Relaxed surfaces of MgZr7O15 (P-1)

Miller indices refer to the conventional cell with roughly a = 8.8 Å, b = 8.8 Å, c = 8.8 Å, alpha = 108.9°, beta = 109.6°, gamma = 109.9°. A slab's termination, or an adsorbate's site, needn't be the most stable one. Unless it was free, the lattice is the bulk crystal's, which may come from another functional.

A (11-3) slab (8 Mg, 120 O and 56 Zr atoms), relaxed in r2SCAN:
184
Lattice="14.356 0 0 -7.078 12.4814 0 0 0 26.0344" pbc="T T F"
O 4.594 1.601 7.526
O 1.056 7.229 7.495
O 1.453 1.935 7.58
O 8.294 7.264 7.584
O 8.065 1.554 7.691
O -0.859 11.04 7.732
O -4.236 11.081 7.841
O 4.755 7.776 7.867
O 2.797 4.556 7.956
O -0.729 4.65 8.023
O -2.516 7.963 8.041
O 3.005 11.199 8.038
O 11.651 1.385 8.091
O 6.455 4.61 8.091
O 6.298 11.111 8.123
Zr 6.25 0.63 8.284
Zr 2.848 0.729 8.326
Zr -0.545 6.863 8.534
Zr 4.715 9.736 8.468
Zr 9.752 0.744 8.586
Zr 1.045 3.639 8.618
Zr 6.628 6.639 8.588
Zr 2.833 6.681 8.621
Zr -2.49 9.966 8.643
Zr 1.079 10.281 8.692
Mg 13.487 0.515 8.833
Mg 7.916 3.394 8.824
Zr 11.967 3.393 8.756
Zr 4.638 3.672 8.802
Zr 9.965 7.04 8.763
Zr 8.219 10.446 8.815
O -3.057 5.412 9.115
O 2.681 8.816 9.066
O -0.371 8.93 9.191
O -0.672 2.42 9.295
O 9.907 2.815 9.304
O 6.656 8.872 9.271
O -4.648 9.018 9.307
O 4.543 5.619 9.375
O 0.761 12.2 9.412
O -5.87 12.356 9.449
O 6.171 2.331 9.5
O -2.468 12.185 9.538
O 1.076 5.862 9.555
O 8.422 5.906 9.605
O 3.083 2.333 9.658
O 4.566 10.075 10.444
O 10.011 0.37 10.635
O 1.022 3.543 10.708
O 6.25 6.814 10.73
O -0.988 6.891 10.722
O 3.03 6.94 10.72
O -2.516 9.738 10.688
O 1.408 10.245 10.668
O 11.962 3.524 10.811
O 13.393 0.414 10.948
O 8.026 3.607 10.851
O -3.884 7.163 10.93
O 8.102 10.235 10.877
O 4.69 3.76 11.048
Zr -2.534 5.645 11.312
Mg -0.564 8.902 11.265
Zr 2.853 8.92 11.262
Zr 6.422 8.912 11.362
O 6.421 0.623 11.513
Zr -0.624 2.47 11.458
Zr 9.974 2.624 11.517
Zr -4.521 9.099 11.483
Zr 6.443 2.693 11.604
Zr 4.631 5.819 11.617
Zr 8.122 5.795 11.609
Zr 0.943 6.039 11.626
Zr -2.301 11.808 11.586
Mg -6.159 12.108 11.584
Zr 2.816 2.838 11.7
Zr 1.066 12.032 11.699
Zr 4.608 11.956 11.833
O 9.976 4.688 12.018
O 8.121 7.964 11.975
O 1.149 8.037 12.067
O 4.069 1.256 12.194
O -0.67 4.792 12.211
O 2.631 4.908 12.2
O -0.596 10.709 12.181
O -4.174 11.064 12.224
O 11.531 1.428 12.329
O 1.185 1.602 12.301
O 6.509 4.921 12.425
O 4.567 8.035 12.436
O 6.04 10.64 12.428
O 8.421 1.648 12.452
O 2.965 10.73 12.609
O -2.638 6.034 13.426
O -1.015 2.635 13.582
O 8.643 6.125 13.607
O -4.239 8.729 13.598
O -6.182 11.843 13.61
O 6.22 2.682 13.734
O 10.23 2.855 13.705
O 3.336 3.027 13.841
O 4.502 5.701 13.811
O -2.304 11.857 13.835
O 0.997 11.973 13.823
O 0.924 6.056 13.854
O -0.822 8.728 13.968
O 4.707 12.077 14.017
O 6.562 8.801 14.06
Zr 10.075 4.809 14.201
Zr 4.589 1.446 14.334
Zr -0.739 4.732 14.336
Zr 0.963 1.59 14.43
Zr 2.628 4.956 14.449
Zr -0.616 10.725 14.409
Zr -4.304 10.946 14.418
Zr 6.561 10.97 14.426
Zr 11.788 1.659 14.517
O 0.984 3.661 14.521
Mg 6.486 4.657 14.45
Zr 8.029 1.813 14.576
Zr 4.849 7.666 14.551
Zr 8.261 7.853 14.672
Zr 2.861 11.12 14.722
Zr -2.526 7.845 14.773
Mg 0.891 7.862 14.769
O 2.715 0.523 14.986
O 8.368 3.869 15.087
O 4.211 9.601 15.104
O 13.735 0.676 15.183
O 9.799 0.759 15.223
O 6.581 6.53 15.157
O 6.383 0.741 15.327
O 2.843 7.027 15.347
O -2.703 9.825 15.314
O 1.315 9.874 15.312
O 8.433 9.95 15.305
O 11.75 3.913 15.399
O -1.081 6.52 15.366
O 10.117 6.69 15.591
O 4.323 1.95 16.377
O 6.262 10.859 16.43
O 1.234 1.952 16.535
O 2.795 4.58 16.497
O -0.749 10.903 16.48
O 6.197 4.409 16.585
O -0.434 4.565 16.623
O 11.854 1.469 16.73
O 8.078 1.864 16.74
O 4.975 7.747 16.727
O -4.215 11.146 16.659
O 0.698 7.835 16.844
O 8.027 7.893 16.763
O 3.384 11.353 16.919
O -2.354 7.949 16.969
Zr 2.768 0.611 17.233
Mg 13.846 0.889 17.211
Mg 8.275 3.768 17.202
Zr 6.464 6.319 17.219
Zr 9.794 0.89 17.278
Zr -0.752 6.483 17.343
Zr 4.718 9.724 17.271
Zr 6.36 0.645 17.417
Zr 12.009 3.54 17.448
Zr 2.817 6.799 17.392
Zr -2.506 10.083 17.414
Zr 8.055 10.125 17.446
Zr 0.873 9.901 17.501
Zr 9.968 7.029 17.567
Zr 4.557 3.554 17.709
Zr 1.155 3.653 17.751
O 10.11 2.899 17.944
O 8.386 5.653 17.912
O -6.128 12.155 17.944
O -2.677 5.565 17.996
O 2.843 8.801 17.993
O 1.056 12.115 18.011
O -2.47 12.208 18.079
O 4.563 5.683 18.193
O -4.428 8.988 18.168
O -0.66 2.729 18.343
O 1.186 5.725 18.302
O 5.952 2.348 18.455
O 2.811 2.682 18.508
O -0.728 9.536 18.539
O 6.389 9.5 18.451

A (1-31) slab (8 Mg, 120 O and 56 Zr atoms), relaxed in r2SCAN with the first 84 atoms held:
184
Lattice="14.3486 0 0 7.1378 12.5872 0 0 0 25.7705" pbc="T T F"
O 11.562 3.404 10.599
O 4.614 3.474 10.643
O 7.855 9.85 10.563
O 2.405 0.61 10.719
O 6.235 7.114 10.671
O 9.988 7.228 10.657
O 10.107 0.624 10.767
O 7.77 3.352 10.803
O 16.962 6.888 10.952
O 6.199 0.795 11.063
O 13.324 6.803 11.235
Zr 11.971 1.451 11.338
Mg 15.198 1.724 11.275
Zr 6.334 4.966 11.257
Zr 8.233 1.36 11.422
Zr 4.173 1.5 11.368
Zr 2.717 4.663 11.392
Zr 13.359 4.692 11.421
Zr 8.128 7.896 11.413
Zr 18.769 7.924 11.442
Zr 11.699 8.064 11.354
Zr 13.254 11.227 11.413
Zr 9.788 4.524 11.481
Zr 9.515 11.136 11.496
Zr 17.313 11.087 11.466
O 8.163 5.784 11.599
Zr 15.152 7.621 11.578
Mg 6.289 10.863 11.559
O 15.288 11.792 11.772
O 4.525 5.699 11.883
O 13.717 9.235 12.031
O 11.38 11.963 12.067
O 19.081 11.978 12.116
O 11.499 5.359 12.177
O 15.252 5.473 12.164
O 16.873 9.113 12.191
O 9.925 9.183 12.235
O 2.574 2.673 12.308
O 9.725 2.666 12.317
O 13.631 2.737 12.271
O 6.119 9.028 12.383
O 7.87 11.944 12.398
O 6.41 4.851 13.372
O 8.161 7.767 13.388
O 4.568 1.534 13.463
O 7.859 1.471 13.499
O 11.766 1.541 13.453
O 4.355 7.611 13.536
O 11.756 7.682 13.579
O 13.377 11.322 13.607
O 17.13 11.436 13.594
O 2.9 4.832 13.704
O 9.547 4.817 13.655
O 14.912 7.56 13.739
O 9.755 11.096 13.888
O 13.341 5.003 13.999
Mg 7.991 5.932 14.211
Zr 13.476 9.174 14.193
O 20.466 11.01 14.172
Zr 13.258 2.847 14.349
Zr 4.765 5.658 14.274
Zr 11.315 5.708 14.304
Zr 9.859 8.871 14.328
Zr 15.27 12.103 14.349
Zr 18.841 12.271 14.29
Zr 2.969 2.707 14.402
Zr 9.519 2.757 14.432
Zr 15.375 5.568 14.358
Zr 16.93 8.731 14.417
Zr 6.152 8.899 14.358
Zr 11.563 12.132 14.378
Mg 6.293 2.484 14.496
O 15.305 9.992 14.535
Zr 7.946 11.828 14.514
O 15.292 3.413 14.708
O 11.667 9.907 14.819
O 13.721 0.855 14.968
O 11.384 3.584 15.003
O 2.528 0.733 15.127
O 4.737 3.598 15.052
O 18.641 9.567 15.113
O 8.045 9.681 15.1
O 9.929 0.804 15.171
O 6.425 6.945 15.208
O 4.863 5.675 7.496
O 15.222 12.28 7.459
O 2.91 3.186 7.551
O 11.233 5.495 7.564
O 13.471 9.281 7.561
O 11.717 11.925 7.644
O 16.918 8.888 7.726
O 13.47 2.848 7.769
O 15.282 5.772 7.838
O 10.011 8.953 7.801
O 18.762 11.81 7.845
O 6.313 2.582 7.875
O 9.748 2.592 7.867
O 7.431 11.543 7.948
O 6.104 9.057 8.001
Mg 15.172 10.14 8.228
Zr 6.378 0.386 8.319
O 1.145 1.447 8.329
Zr 15.421 3.721 8.339
Zr 13.541 0.709 8.361
Zr 4.555 3.862 8.411
Zr 11.897 9.905 8.4
Zr 9.899 0.413 8.53
Zr 11.645 3.709 8.517
Zr 6.038 6.965 8.53
Zr 8.144 9.757 8.483
Zr 18.518 9.88 8.47
Zr 2.819 0.327 8.597
Mg 13.588 6.772 8.621
Zr 10.168 6.87 8.58
Zr 8.046 3.338 8.749
Zr 16.682 7.004 8.706
O 8.09 7.484 8.695
O 11.696 1.466 8.987
O 4.382 1.334 9.229
O 6.602 4.953 9.157
O 11.93 7.718 9.172
O 8.097 1.308 9.342
O 18.609 7.702 9.258
O 9.591 4.801 9.388
O 13.197 4.929 9.42
O 2.97 5.015 9.354
O 16.763 11.006 9.395
O 9.729 11.059 9.352
O 13.666 11.225 9.391
O 15.08 7.939 9.523
O 15.385 3.532 10.32
O 13.674 0.693 10.386
O 11.77 9.915 10.522
O 18.907 9.94 10.511
O 16.859 6.879 15.249
O 9.721 6.855 15.259
O 7.817 3.515 15.385
O 6.105 0.675 15.45
O 13.548 8.855 16.248
O 13.394 2.9 16.429
O 14.963 5.57 16.379
O 4.551 5.736 16.418
O 11.865 5.789 16.375
O 11.31 11.78 16.417
O 15.431 11.866 16.351
O 19.038 11.994 16.383
O 2.76 2.873 16.541
O 10.02 9.093 16.513
O 16.698 9.077 16.599
O 7.678 11.842 16.613
O 9.795 2.742 16.783
Zr 13.445 0.87 17.022
O 6.189 9.311 17.075
Zr 11.946 9.791 17.064
Mg 15.04 10.023 17.15
Zr 11.592 3.795 17.241
Zr 4.323 3.881 17.173
Zr 8.242 9.83 17.241
Zr 18.46 9.925 17.191
Zr 9.845 0.499 17.254
Zr 10.11 6.915 17.301
Zr 6.136 7.038 17.288
Zr 2.587 0.345 17.36
Zr 6.07 0.486 17.432
O 5.997 2.76 17.441
Zr 7.95 3.499 17.41
Zr 16.731 6.89 17.371
Zr 15.112 3.821 17.451
Mg 13.456 6.655 17.542
O 6.849 5.252 17.822
O 8.176 7.738 17.77
O 11.742 1.615 17.904
O 15.178 1.626 17.895
O 9.866 4.985 17.925
O 13.346 11.023 17.933
O 8.021 1.359 18.001
O 18.617 7.842 17.969
O 11.71 7.907 18.045
O 16.911 4.87 18.127
O 4.232 1.022 18.22
O 15.158 7.514 18.209
O 17.396 11.3 18.206
O 13.406 4.515 18.312
O 9.417 11.12 18.274

A (111) slab (8 Mg, 120 O and 56 Zr atoms), relaxed in r2SCAN with the first 82 atoms held:
184
Lattice="14.407 0 0 7.1452 12.5579 0 0 0 25.8539" pbc="T T F"
O 11.158 7.588 10.641
O 11.468 1.415 10.655
O 6.328 4.932 10.719
O 13.543 4.945 10.7
O 9.75 4.992 10.722
O 9.926 11.3 10.753
O 0.861 1.384 10.911
O 16.948 4.929 10.955
O 13.435 11.065 10.978
O 16.722 11.029 11.078
Zr 6.235 2.784 11.161
Zr 11.785 5.754 11.339
Zr 15.216 6.121 11.286
Zr 17.281 8.91 11.343
Mg 13.203 9.016 11.449
Zr 11.611 12.126 11.384
Zr 15.066 12.333 11.424
Zr 9.821 2.752 11.464
Zr 4.429 5.745 11.459
Zr 6.329 8.722 11.499
Zr 9.784 8.929 11.538
Mg 8.192 12.039 11.474
Zr 13.441 2.377 11.637
Zr 2.464 2.744 11.584
Zr 18.52 12.146 11.58
Zr 8.014 5.714 11.762
O 19.08 10.027 11.845
O 7.96 9.99 11.945
O 11.709 3.568 11.968
O 13.389 7.113 12.011
O 4.499 3.505 12.201
O 7.922 3.566 12.204
O 15.113 3.553 12.223
O 11.468 9.755 12.169
O 13.166 0.464 12.3
O 9.654 0.802 12.307
O 3.092 0.91 12.282
O 17.188 7.082 12.267
O 6.387 1.001 12.383
O 6.215 6.842 12.465
O 9.547 7.055 12.492
O 11.863 5.653 13.362
O 15.195 5.867 13.389
O 15.023 11.707 13.471
O 11.756 11.906 13.547
O 4.221 5.626 13.586
O 13.488 9.143 13.65
O 6.297 9.156 13.631
O 18.318 11.799 13.572
O 8.243 12.244 13.554
O 9.941 2.953 13.685
O 16.911 9.203 13.653
O 8.021 5.595 13.843
O 13.45 2.718 13.909
O 9.701 9.14 13.886
O 2.33 2.682 14.009
Zr 13.396 6.995 14.092
Zr 7.969 10.332 14.217
Zr 2.89 0.563 14.274
Zr 11.626 3.779 14.316
Zr 18.946 9.965 14.27
Zr 6.344 0.375 14.43
Mg 13.218 0.669 14.38
Mg 8.207 3.692 14.405
Zr 15.081 3.986 14.355
Zr 16.981 6.963 14.395
Zr 11.589 9.956 14.39
Zr 9.799 0.583 14.469
Zr 4.129 3.799 14.511
Zr 9.624 6.955 14.515
Zr 6.194 6.588 14.568
Zr 15.175 9.925 14.693
O 4.688 1.68 14.776
O 7.975 1.644 14.876
O 4.462 7.779 14.899
O 20.549 11.325 14.942
O 11.484 1.409 15.1
O 11.659 7.716 15.132
O 15.082 7.777 15.135
O 10.252 5.121 15.213
O 7.866 7.764 15.154
O 9.942 11.293 15.199
O 19.374 9.654 7.373
O 6.337 1.061 7.504
O 3.909 3.391 7.536
O 11.867 9.532 7.507
O 8.061 10.03 7.604
O 13.356 0.595 7.828
O 15.111 3.431 7.799
O 11.746 3.515 7.759
O 8.318 3.905 7.784
O 17.353 6.946 7.794
O 9.864 0.596 7.92
O 15.264 9.886 7.949
O 2.538 0.626 7.97
O 9.52 6.788 8.11
O 6.397 6.936 8.082
Zr 4.559 1.652 8.339
Zr 20.556 11.011 8.266
Zr 7.944 1.867 8.398
Zr 4.539 7.937 8.42
Zr 10.07 4.644 8.463
Zr 7.968 8.148 8.545
Zr 11.625 1.505 8.604
Zr 2.715 4.68 8.576
Mg 6.214 4.934 8.641
Zr 11.352 7.946 8.644
Mg 15.784 7.972 8.623
Zr 13.332 10.517 8.636
Zr 13.589 4.454 8.651
O 11.965 5.897 8.749
Zr 16.715 11.145 8.746
Zr 9.625 11.202 8.677
Zr 15.248 1.546 8.794
O 15.203 5.851 9.004
O 11.696 11.786 8.974
O 6.216 2.977 9.101
O 4.391 5.419 9.305
O 17.429 9.23 9.284
O 15.019 12.071 9.268
O 9.961 2.825 9.378
O 9.757 9.171 9.366
O 18.821 11.732 9.38
O 7.809 11.919 9.38
O 13.135 8.767 9.502
O 6.392 9.386 9.548
O 13.428 2.609 9.564
O 2.495 2.774 9.568
O 4.771 1.383 10.372
O 8.005 1.685 10.47
O 7.925 7.543 10.561
O 4.586 7.699 10.593
O 15.495 8.07 10.672
O 5.915 4.639 15.182
O 16.824 5.01 15.26
O 13.485 5.166 15.293
O 13.405 11.024 15.384
O 16.639 11.325 15.482
O 15.018 3.323 16.306
O 18.915 9.934 16.285
O 7.982 10.1 16.29
O 8.275 3.941 16.351
O 13.601 0.789 16.474
O 2.589 0.977 16.474
O 11.653 3.537 16.488
O 17.019 7.289 16.549
O 11.449 9.884 16.475
O 6.391 0.638 16.586
O 3.981 3.478 16.57
O 6.207 6.857 16.85
O 15.194 9.732 16.753
O 9.714 0.922 16.88
Zr 4.694 1.564 17.108
O 9.445 6.812 17.105
Zr 20.569 11.163 17.059
Zr 11.785 1.507 17.177
Zr 8.078 2.192 17.218
Mg 5.626 4.736 17.231
Zr 10.058 4.763 17.21
Mg 15.196 7.774 17.212
Zr 7.821 8.255 17.202
Zr 13.442 4.561 17.309
Zr 18.695 8.029 17.278
Zr 9.785 11.204 17.25
Zr 16.871 4.772 17.434
Zr 11.34 8.064 17.391
Zr 13.466 10.842 17.456
Zr 16.85 11.056 17.515
Zr 15.261 1.697 17.588
O 11.89 5.921 17.744
O 15.013 5.773 17.772
O 6.146 2.823 17.905
O 11.546 12.112 17.934
O 18.872 12.083 17.883
O 8.054 12.114 18.026
O 4.057 5.763 18.06
O 13.092 8.803 18.07
O 9.664 9.194 18.095
O 6.299 9.278 18.055
O 13.349 2.678 18.25
O 9.543 3.177 18.347
O 17.501 9.318 18.318
O 15.073 11.648 18.349
O 2.036 3.054 18.48

A (1-10) slab (4 Mg, 60 O and 28 Zr atoms), relaxed in r2SCAN:
92
Lattice="8.794 0 0 -3.0256 8.3477 0 0 0 29.345" pbc="T T F"
O 2.56 3.137 7.373
O 5.138 0.872 7.519
O 0.502 1.23 7.605
O 6.536 3.209 7.654
Mg 7.353 1.346 7.787
Zr 4.397 2.743 7.761
Zr 1.331 2.35 8.837
O 4.664 4.223 9.148
O 0.422 4.319 9.085
O 3.972 8.205 9.054
O 2.344 6.247 9.211
Zr 7.184 4.086 9.344
Zr 1.788 8.232 9.267
O 3.564 1.807 9.44
O 6.532 6.103 9.461
O -0.763 2.194 9.624
Zr 4.416 6.266 9.584
O 0.331 7.269 10.463
Zr 1.321 5.295 10.766
O 0.975 0.765 10.945
O 5.489 0.515 11.048
O 6.207 3.234 11.04
Zr 7.508 0.96 11.074
Zr 4.128 3.221 11.104
O 1.88 3.339 11.244
O 3.639 5.239 11.205
Zr -1.597 7.057 11.203
O 5.017 7.301 11.23
O -0.657 5.041 11.466
O 3.585 1.683 12.313
Zr 1.591 1.768 12.717
O -0.746 2.227 12.718
O 1.906 6.131 12.718
O 6.286 6.104 12.939
O 4.829 3.98 13.036
Zr 6.922 4.062 12.957
O -0.718 7.992 12.955
Zr 1.464 8.23 12.965
Zr 4.162 6.116 13.158
O 3.645 8.178 13.159
O 0.648 0.96 14.399
O 2.281 2.915 14.398
O 4.955 1.074 14.51
O -0.718 5.121 14.488
Mg 1.476 5.242 14.624
Zr 7.346 1.09 14.655
Mg 4.343 2.992 14.721
Zr -1.528 7.144 14.69
O 0.863 7.159 14.835
O 6.537 3.113 14.857
O 3.537 5.319 14.946
O 5.171 7.274 14.946
O 2.173 0.055 16.186
Zr 1.656 2.117 16.187
O 0.99 4.254 16.309
Zr 4.354 0.004 16.38
O 6.536 0.241 16.39
O -0.468 2.13 16.406
Zr -1.103 4.172 16.388
O 3.912 2.102 16.627
O 6.564 6.007 16.627
Zr 4.228 6.466 16.628
O 2.233 6.55 17.032
O 6.476 3.192 17.879
O 0.801 0.933 18.115
Zr 7.415 1.176 18.142
O 2.179 2.995 18.14
O 3.938 4.895 18.101
Zr 1.69 5.013 18.241
O -0.389 4.999 18.305
Zr -1.69 7.274 18.271
O 0.329 7.719 18.297
O 4.843 7.469 18.4
Zr 4.497 2.938 18.579
O 5.487 0.964 18.882
O 6.581 6.039 19.721
Zr 1.403 1.968 19.761
O -0.714 2.13 19.884
O 2.254 6.427 19.905
Zr -1.366 4.147 20.001
Zr 4.03 0.001 20.078
O 3.474 1.987 20.134
O 1.154 4.011 20.197
O 1.846 0.028 20.291
O 5.397 3.914 20.26
Zr 4.487 5.884 20.508
Zr 1.422 5.49 21.584
Mg -1.535 6.888 21.558
O -0.718 5.025 21.691
O 5.317 7.003 21.74
O 0.681 7.361 21.826
O 3.258 5.096 21.972
